Relaxed structures from a DFT study of Ag on Mo's site at the 1/2⟨111⟩ 71° mixed dislocation in Mo (Im-3m)

They can include metastable forms and reference structures, such as a clean host or a free molecule. Learned potentials proposed many of the starting structures, and made any amorphous part.

The defect in the dipole's cell (AgMo608), relaxed in PBEsol with the first 414 atoms held:
609
Lattice="37.2058 0 -0.4518 1.2365 31.0146 0.4354 0 0 8.1315" pbc="T T T"
Mo 36.503 13.11 -0.17
Mo 25.064 1.937 -0.149
Mo 32.927 1.933 -0.083
Mo 28.993 4.07 -0.117
Mo 36.82 4.25 -0.085
Mo 21.181 4.267 -0.144
Mo 25.13 6.333 -0.12
Mo 32.86 6.316 -0.112
Mo 17.371 6.608 -0.111
Mo 28.992 8.49 -0.117
Mo 36.648 8.634 -0.127
Mo 21.357 8.67 -0.1
Mo 32.789 10.741 -0.128
Mo 25.204 10.775 -0.101
Mo 21.506 13.174 -0.055
Mo 13.905 9.036 0.001
Mo 17.725 11.089 -0.047
Mo 14.124 13.567 0.037
Mo 17.855 15.637 0.018
Mo 10.41 11.468 0.111
Mo 10.399 15.875 0.106
Mo 6.924 9.01 0.228
Mo 6.688 13.537 0.182
Mo 2.95 15.581 0.2
Mo 22.271 30.952 0.219
Mo 3.434 6.584 0.337
Mo 3.089 11.046 0.273
Mo 3.693 2.279 0.429
Mo 7.634 4.643 0.438
Mo 38.205 30.953 0.424
Mo 7.77 0.3 0.521
Mo 15.705 0.194 0.643
Mo 11.747 2.535 0.604
Mo 19.779 2.158 0.719
Mo 15.888 4.507 0.737
Mo 11.963 6.821 0.708
Mo 27.685 1.873 0.775
Mo 35.569 2.031 0.842
Mo 31.592 4.093 0.797
Mo 23.794 4.17 0.767
Mo 27.705 6.286 0.785
Mo 35.445 6.386 0.794
Mo 19.969 6.503 0.786
Mo 31.546 8.502 0.784
Mo 23.896 8.584 0.795
Mo 16.336 8.886 0.841
Mo 27.727 10.72 0.792
Mo 35.31 10.815 0.764
Mo 20.198 10.967 0.831
Mo 16.582 13.432 0.902
Mo 5.072 28.987 0.946
Mo 9.275 9.206 1.041
Mo 12.848 11.391 0.952
Mo 9.16 13.642 1.036
Mo 12.898 15.846 0.98
Mo 16.654 17.957 0.961
Mo 9.136 18.08 1.014
Mo 5.331 20.204 1.024
Mo 12.914 20.298 0.997
Mo 16.745 22.435 0.993
Mo 9.094 22.517 1.004
Mo 5.196 24.632 0.994
Mo 12.935 24.733 1.003
Mo 16.847 26.849 1.021
Mo 9.049 26.926 0.991
Mo 12.955 29.146 1.013
Mo 5.542 11.198 1.137
Mo 5.418 15.718 1.07
Mo 6.079 6.699 1.244
Mo 1.978 8.735 1.219
Mo 1.771 13.242 1.159
Mo 2.253 4.361 1.279
Mo 2.436 0.066 1.365
Mo 6.379 2.417 1.367
Mo 10.411 0.344 1.469
Mo 10.405 4.759 1.465
Mo 18.37 0.067 1.57
Mo 22.428 2.039 1.639
Mo 14.434 2.425 1.569
Mo 30.302 1.872 1.702
Mo 26.396 4.1 1.68
Mo 34.199 4.157 1.712
Mo 18.549 4.379 1.656
Mo 30.28 6.28 1.691
Mo 22.553 6.41 1.687
Mo 14.726 6.717 1.691
Mo 26.442 8.519 1.693
Mo 34.1 8.553 1.686
Mo 18.83 8.77 1.719
Mo 30.258 10.707 1.687
Mo 22.694 10.862 1.719
Mo 15.277 11.234 1.798
Mo 19.039 13.299 1.776
Mo 11.562 9.219 1.891
Mo 11.65 13.653 1.893
Mo 7.902 15.827 1.942
Mo 15.384 15.757 1.855
Mo 11.649 18.09 1.903
Mo 15.437 20.244 1.889
Mo 7.852 20.278 1.916
Mo 3.993 22.384 1.915
Mo 11.648 22.529 1.905
Mo 7.78 24.703 1.9
Mo 15.511 24.686 1.909
Mo 3.821 26.769 1.873
Mo 11.648 26.949 1.905
Mo 7.714 29.086 1.871
Mo 15.577 29.082 1.937
Mo 7.973 11.368 1.982
Mo 4.231 13.387 2.03
Mo 4.138 17.908 1.959
Mo 0.83 6.478 2.149
Mo 4.482 8.855 2.097
Mo 0.609 10.919 2.105
Mo 1.02 2.149 2.216
Mo 4.919 4.491 2.198
Mo 8.834 6.815 2.218
Mo 35.532 30.827 2.206
Mo 5.109 0.192 2.293
Mo 9.07 2.532 2.331
Mo 13.05 0.301 2.416
Mo 17.114 2.289 2.507
Mo 13.177 4.653 2.495
Mo 36.503 13.11 2.54
Mo 25.064 1.937 2.562
Mo 32.927 1.933 2.628
Mo 28.993 4.07 2.593
Mo 36.82 4.25 2.625
Mo 21.181 4.267 2.567
Mo 25.13 6.333 2.59
Mo 32.86 6.316 2.599
Mo 17.371 6.608 2.6
Mo 28.992 8.49 2.594
Mo 36.648 8.634 2.584
Mo 21.357 8.67 2.61
Mo 32.789 10.741 2.583
Mo 25.204 10.775 2.61
Mo 13.905 9.036 2.712
Mo 17.725 11.089 2.663
Mo 21.506 13.174 2.656
Mo 14.124 13.567 2.748
Mo 17.855 15.637 2.729
Mo 2.414 28.87 2.735
Mo 10.41 11.467 2.822
Mo 10.399 15.875 2.816
Mo 6.629 18.014 2.839
Mo 14.158 18.044 2.789
Mo 2.826 20.1 2.846
Mo 17.947 20.157 2.78
Mo 10.383 20.311 2.812
Mo 6.541 22.465 2.813
Mo 14.199 22.5 2.805
Mo 2.604 24.541 2.802
Mo 18.088 24.609 2.811
Mo 10.36 24.739 2.807
Mo 6.441 26.862 2.786
Mo 14.244 26.919 2.819
Mo 10.339 29.147 2.796
Mo 6.924 9.01 2.939
Mo 6.688 13.537 2.893
Mo 2.95 15.581 2.911
Mo 18.212 28.98 2.86
Mo 22.271 30.952 2.93
Mo 3.434 6.584 3.047
Mo 3.089 11.046 2.983
Mo 3.693 2.279 3.139
Mo 7.634 4.643 3.148
Mo 38.205 30.953 3.135
Mo 7.77 0.3 3.232
Mo 11.747 2.535 3.315
Mo 15.705 0.194 3.353
Mo 19.779 2.158 3.43
Mo 15.888 4.507 3.448
Mo 11.963 6.821 3.419
Mo 27.685 1.873 3.485
Mo 31.592 4.093 3.508
Mo 23.794 4.17 3.477
Mo 27.705 6.286 3.495
Mo 35.445 6.386 3.505
Mo 19.969 6.503 3.497
Mo 31.546 8.502 3.495
Mo 23.896 8.584 3.505
Mo 27.727 10.72 3.502
Mo 35.31 10.815 3.475
Mo 20.198 10.967 3.542
Mo 35.569 2.031 3.553
Mo 16.336 8.886 3.552
Mo 16.582 13.432 3.612
Mo 12.848 11.391 3.662
Mo 9.16 13.642 3.746
Mo 12.898 15.846 3.691
Mo 16.654 17.957 3.672
Mo 9.136 18.08 3.725
Mo 5.331 20.204 3.735
Mo 12.914 20.298 3.707
Mo 16.745 22.435 3.704
Mo 9.094 22.517 3.714
Mo 5.196 24.632 3.704
Mo 12.935 24.733 3.714
Mo 16.847 26.849 3.732
Mo 9.049 26.926 3.701
Mo 5.072 28.987 3.657
Mo 12.955 29.146 3.724
Mo 9.274 9.205 3.752
Mo 5.542 11.198 3.848
Mo 5.418 15.718 3.78
Mo 1.978 8.735 3.929
Mo 1.771 13.242 3.869
Mo 2.253 4.361 3.99
Mo 6.079 6.699 3.954
Mo 2.436 0.066 4.075
Mo 6.379 2.417 4.078
Mo 10.411 0.344 4.179
Mo 10.405 4.759 4.176
Mo 18.37 0.067 4.28
Mo 22.428 2.039 4.349
Mo 14.434 2.425 4.279
Mo 30.302 1.872 4.413
Mo 26.396 4.1 4.39
Mo 34.199 4.157 4.423
Mo 18.549 4.379 4.367
Mo 30.28 6.28 4.402
Mo 22.553 6.41 4.398
Mo 14.726 6.717 4.402
Mo 26.442 8.519 4.404
Mo 34.1 8.553 4.396
Mo 18.83 8.77 4.429
Mo 30.258 10.707 4.397
Mo 22.694 10.862 4.429
Mo 15.277 11.234 4.509
Mo 19.039 13.299 4.487
Mo 11.562 9.219 4.602
Mo 11.65 13.653 4.603
Mo 15.384 15.757 4.565
Mo 11.649 18.09 4.613
Mo 15.437 20.244 4.6
Mo 7.852 20.278 4.627
Mo 3.993 22.384 4.626
Mo 11.648 22.529 4.616
Mo 7.78 24.703 4.61
Mo 15.511 24.686 4.619
Mo 3.821 26.769 4.584
Mo 11.648 26.949 4.616
Mo 7.714 29.086 4.581
Mo 15.577 29.082 4.647
Mo 7.973 11.368 4.693
Mo 4.231 13.387 4.741
Mo 7.902 15.827 4.653
Mo 4.138 17.908 4.669
Mo 4.482 8.855 4.808
Mo 0.609 10.919 4.816
Mo 1.02 2.149 4.926
Mo 4.919 4.491 4.909
Mo 0.83 6.478 4.86
Mo 8.834 6.815 4.928
Mo 35.532 30.827 4.917
Mo 5.109 0.192 5.004
Mo 9.07 2.532 5.041
Mo 13.05 0.301 5.126
Mo 17.114 2.289 5.218
Mo 13.177 4.653 5.205
Mo 25.064 1.937 5.272
Mo 32.927 1.933 5.338
Mo 28.993 4.07 5.304
Mo 36.82 4.25 5.336
Mo 21.181 4.267 5.277
Mo 25.13 6.333 5.301
Mo 32.86 6.316 5.309
Mo 17.371 6.608 5.31
Mo 28.992 8.49 5.304
Mo 36.648 8.634 5.294
Mo 21.357 8.67 5.321
Mo 32.788 10.741 5.293
Mo 25.204 10.775 5.32
Mo 36.503 13.11 5.251
Mo 13.905 9.036 5.422
Mo 17.725 11.089 5.374
Mo 21.506 13.174 5.366
Mo 17.855 15.637 5.439
Mo 2.414 28.87 5.445
Mo 10.41 11.467 5.532
Mo 14.124 13.567 5.459
Mo 10.399 15.875 5.527
Mo 14.158 18.044 5.5
Mo 17.947 20.157 5.49
Mo 10.383 20.311 5.522
Mo 6.541 22.465 5.524
Mo 14.199 22.5 5.516
Mo 2.604 24.541 5.512
Mo 18.088 24.609 5.522
Mo 10.36 24.739 5.518
Mo 6.441 26.862 5.497
Mo 14.244 26.919 5.529
Mo 10.339 29.147 5.507
Mo 6.924 9.01 5.649
Mo 6.688 13.537 5.603
Mo 2.95 15.581 5.621
Mo 6.629 18.014 5.55
Mo 2.826 20.1 5.556
Mo 18.212 28.98 5.57
Mo 22.271 30.952 5.64
Mo 3.089 11.046 5.694
Mo 3.693 2.279 5.85
Mo 3.434 6.584 5.758
Mo 38.205 30.953 5.845
Mo 7.77 0.3 5.942
Mo 7.634 4.642 5.859
Mo 11.747 2.535 6.025
Mo 15.705 0.194 6.064
Mo 19.779 2.158 6.14
Mo 11.963 6.821 6.129
Mo 27.685 1.873 6.196
Mo 31.592 4.093 6.218
Mo 23.794 4.17 6.188
Mo 15.888 4.507 6.158
Mo 27.705 6.286 6.206
Mo 35.445 6.386 6.215
Mo 19.969 6.503 6.207
Mo 31.546 8.502 6.205
Mo 23.896 8.584 6.216
Mo 27.727 10.72 6.213
Mo 35.31 10.815 6.185
Mo 35.569 2.031 6.263
Mo 16.336 8.886 6.262
Mo 20.198 10.967 6.252
Mo 16.582 13.432 6.323
Mo 12.848 11.39 6.373
Mo 12.898 15.846 6.401
Mo 16.654 17.957 6.382
Mo 9.136 18.08 6.435
Mo 5.331 20.204 6.445
Mo 12.914 20.298 6.418
Mo 16.745 22.435 6.415
Mo 9.094 22.517 6.425
Mo 5.196 24.632 6.415
Mo 12.935 24.733 6.424
Mo 16.847 26.849 6.442
Mo 9.049 26.926 6.412
Mo 5.072 28.987 6.367
Mo 12.955 29.146 6.434
Mo 9.274 9.206 6.463
Mo 9.16 13.642 6.457
Mo 5.418 15.718 6.491
Mo 1.978 8.735 6.64
Mo 5.542 11.198 6.558
Mo 1.771 13.242 6.58
Mo 2.253 4.361 6.7
Mo 6.079 6.699 6.665
Mo 2.436 0.066 6.786
Mo 6.379 2.417 6.789
Mo 10.411 0.344 6.89
Mo 10.405 4.758 6.887
Mo 18.37 0.067 6.991
Mo 14.434 2.425 6.99
Mo 30.302 1.872 7.124
Mo 22.428 2.039 7.06
Mo 26.396 4.1 7.101
Mo 34.199 4.157 7.134
Mo 18.549 4.379 7.078
Mo 30.28 6.28 7.113
Mo 22.553 6.41 7.109
Mo 14.726 6.717 7.113
Mo 26.442 8.519 7.115
Mo 34.1 8.553 7.107
Mo 18.83 8.77 7.14
Mo 30.258 10.707 7.108
Mo 22.694 10.862 7.14
Mo 15.277 11.234 7.22
Mo 19.039 13.299 7.198
Mo 11.562 9.219 7.313
Mo 11.65 13.653 7.314
Mo 15.384 15.757 7.276
Mo 11.649 18.09 7.324
Mo 15.437 20.244 7.311
Mo 7.852 20.278 7.338
Mo 3.993 22.384 7.337
Mo 11.648 22.529 7.327
Mo 7.78 24.703 7.321
Mo 15.511 24.686 7.33
Mo 3.821 26.769 7.295
Mo 11.648 26.949 7.327
Mo 7.714 29.086 7.292
Mo 7.973 11.368 7.404
Mo 7.902 15.827 7.364
Mo 4.138 17.908 7.38
Mo 15.577 29.082 7.358
Mo 4.482 8.855 7.519
Mo 0.609 10.919 7.527
Mo 4.231 13.387 7.452
Mo 1.02 2.149 7.637
Mo 4.919 4.491 7.62
Mo 0.83 6.478 7.571
Mo 8.834 6.815 7.639
Mo 35.532 30.827 7.627
Mo 5.109 0.192 7.715
Mo 13.05 0.301 7.837
Mo 9.07 2.532 7.752
Mo 17.114 2.289 7.929
Mo 13.177 4.653 7.916
Mo 14.158 18.044 8.211
Mo 17.947 20.157 8.201
Mo 10.383 20.311 8.233
Mo 6.541 22.465 8.235
Mo 14.199 22.5 8.227
Mo 2.604 24.541 8.223
Mo 18.088 24.609 8.233
Mo 10.36 24.739 8.229
Mo 6.441 26.862 8.208
Mo 14.244 26.919 8.24
Mo 2.414 28.87 8.156
Mo 10.339 29.147 8.218
Mo 6.629 18.014 8.261
Mo 2.826 20.1 8.267
Mo 18.212 28.98 8.281
Mo 32.737 15.197 -0.155
Mo 28.992 12.93 -0.116
Mo 25.258 15.261 -0.069
Mo 21.6 17.717 0.007
Mo 21.807 22.248 0.064
Mo 25.929 24.284 0.09
Mo 22.096 26.638 0.13
Mo 26.208 28.589 0.222
Mo 30.252 26.263 0.34
Mo 30.23 30.677 0.323
Mo 34.266 28.605 0.425
Mo 34.571 24.324 0.553
Mo 35.221 15.302 0.719
Mo 35.096 19.822 0.653
Mo 31.505 12.94 0.774
Mo 23.986 13.059 0.825
Mo 27.743 15.173 0.804
Mo 31.48 17.381 0.756
Mo 27.776 19.607 0.837
Mo 31.433 21.822 0.794
Mo 20.32 15.508 0.893
Mo 24.06 17.583 0.878
Mo 24.299 22.127 0.937
Mo 20.441 20.05 0.953
Mo 1.457 22.283 1.023
Mo 20.672 24.515 0.999
Mo 24.763 26.501 1.047
Mo 1.183 26.657 0.962
Mo 1.663 17.776 1.083
Mo 20.863 28.86 1.069
Mo 24.936 30.823 1.146
Mo 28.755 24.237 1.18
Mo 28.895 28.483 1.192
Mo 32.872 30.721 1.27
Mo 33.012 26.382 1.364
Mo 36.95 28.741 1.362
Mo 37.552 19.972 1.519
Mo 37.21 24.436 1.454
Mo 37.691 15.438 1.589
Mo 33.95 17.486 1.61
Mo 33.731 22.008 1.576
Mo 26.483 12.973 1.708
Mo 34.012 13.006 1.659
Mo 30.242 15.147 1.682
Mo 26.516 17.446 1.741
Mo 30.215 19.578 1.662
Mo 26.762 21.965 1.727
Mo 22.784 15.379 1.767
Mo 19.134 17.843 1.841
Mo 22.915 19.927 1.828
Mo 19.283 22.349 1.886
Mo 23.278 24.407 1.892
Mo 19.462 26.752 1.93
Mo 27.466 26.366 2.015
Mo 23.53 28.726 1.992
Mo 27.589 30.718 2.086
Mo 31.577 28.492 2.176
Mo 31.788 24.199 2.299
Mo 35.724 26.529 2.305
Mo 36.16 22.165 2.413
Mo 36.408 17.633 2.472
Mo 32.666 19.652 2.524
Mo 28.992 12.931 2.596
Mo 32.737 15.196 2.557
Mo 25.256 15.256 2.642
Mo 28.995 17.365 2.602
Mo 29.086 21.84 2.597
Mo 21.602 17.717 2.718
Mo 25.359 19.779 2.687
Mo 21.807 22.248 2.773
Mo 25.927 24.295 2.8
Mo 22.096 26.638 2.84
Mo 26.209 28.59 2.935
Mo 30.23 30.676 3.034
Mo 30.25 26.278 3.055
Mo 34.264 28.604 3.136
Mo 34.562 24.32 3.262
Mo 35.223 15.302 3.429
Mo 35.094 19.824 3.367
Mo 31.504 12.938 3.483
Mo 23.987 13.061 3.536
Mo 27.74 15.172 3.512
Mo 31.474 17.389 3.46
Mo 27.789 19.623 3.535
Mo 31.352 21.8 3.489
Mo 20.32 15.508 3.603
Mo 24.061 17.579 3.585
Mo 24.315 22.127 3.633
Mo 20.439 20.049 3.661
Mo 1.457 22.282 3.734
Mo 20.673 24.517 3.707
Mo 1.183 26.657 3.673
Mo 1.663 17.776 3.794
Mo 28.719 24.231 3.847
Mo 24.762 26.505 3.759
Mo 20.864 28.859 3.779
Mo 28.897 28.486 3.903
Mo 24.937 30.822 3.856
Mo 32.873 30.722 3.98
Mo 33.008 26.376 4.071
Mo 36.95 28.741 4.072
Mo 37.551 19.971 4.23
Mo 37.208 24.436 4.166
Mo 37.69 15.438 4.3
Mo 33.947 17.484 4.322
Mo 33.697 22.015 4.288
Mo 26.484 12.972 4.42
Mo 34.011 13.007 4.37
Mo 30.243 15.146 4.394
Mo 30.223 19.557 4.383
Mo 22.783 15.379 4.478
Mo 26.522 17.456 4.455
Mo 22.912 19.927 4.537
Mo 26.73 21.965 4.452
Mo 19.135 17.843 4.552
Mo 19.285 22.348 4.597
Mo 23.274 24.409 4.602
Mo 19.462 26.752 4.641
Mo 27.477 26.362 4.733
Mo 23.529 28.726 4.704
Mo 27.592 30.717 4.798
Mo 31.575 28.492 4.887
Mo 31.815 24.205 5.011
Mo 35.726 26.53 5.015
Mo 36.159 22.163 5.117
Mo 36.406 17.633 5.182
Mo 32.66 19.657 5.236
Mo 28.992 12.931 5.305
Mo 32.739 15.193 5.265
Mo 28.989 17.362 5.31
Mo 29.046 21.793 5.277
Mo 25.256 15.259 5.35
Mo 21.601 17.718 5.427
Mo 25.353 19.767 5.39
Mo 21.804 22.247 5.479
Mo 25.928 24.302 5.508
Mo 22.095 26.637 5.55
Mo 26.209 28.589 5.647
Mo 30.232 30.676 5.745
Mo 30.246 26.26 5.769
Mo 34.264 28.604 5.845
Mo 34.569 24.322 5.971
Mo 35.221 15.303 6.141
Mo 35.091 19.824 6.075
Mo 31.505 12.939 6.195
Mo 23.987 13.062 6.247
Mo 27.742 15.173 6.224
Mo 31.478 17.375 6.172
Mo 31.319 21.827 6.215
Mo 20.319 15.508 6.314
Mo 24.058 17.58 6.299
Mo 27.794 19.636 6.26
Mo 24.275 22.124 6.344
Mo 20.438 20.049 6.373
Mo 1.456 22.283 6.445
Mo 20.671 24.516 6.42
Mo 1.184 26.657 6.384
Mo 1.664 17.776 6.505
Mo 28.717 24.165 6.527
Mo 24.763 26.503 6.472
Mo 20.863 28.86 6.49
Mo 28.897 28.48 6.614
Mo 24.936 30.823 6.568
Mo 32.872 30.721 6.691
Mo 33.019 26.385 6.779
Mo 36.951 28.741 6.783
Mo 37.549 19.973 6.939
Mo 37.208 24.434 6.876
Mo 37.69 15.438 7.01
Mo 33.946 17.49 7.031
Mo 33.707 22.015 6.98
Mo 26.483 12.974 7.13
Mo 34.012 13.005 7.081
Mo 30.241 15.147 7.103
Mo 30.233 19.535 7.089
Mo 26.637 21.957 7.132
Mo 22.784 15.379 7.188
Mo 26.515 17.446 7.159
Mo 22.911 19.924 7.248
Mo 19.134 17.843 7.262
Mo 19.282 22.348 7.308
Mo 23.271 24.41 7.314
Mo 27.48 26.343 7.437
Mo 19.461 26.752 7.351
Mo 23.53 28.726 7.414
Mo 27.592 30.716 7.507
Mo 31.575 28.489 7.598
Mo 31.856 24.219 7.711
Mo 35.727 26.531 7.726
Mo 36.156 22.164 7.826
Mo 36.408 17.633 7.892
Mo 32.659 19.664 7.949
Mo 28.991 17.361 8.023
Ag 29.055 21.866 7.992
Mo 25.355 19.775 8.103
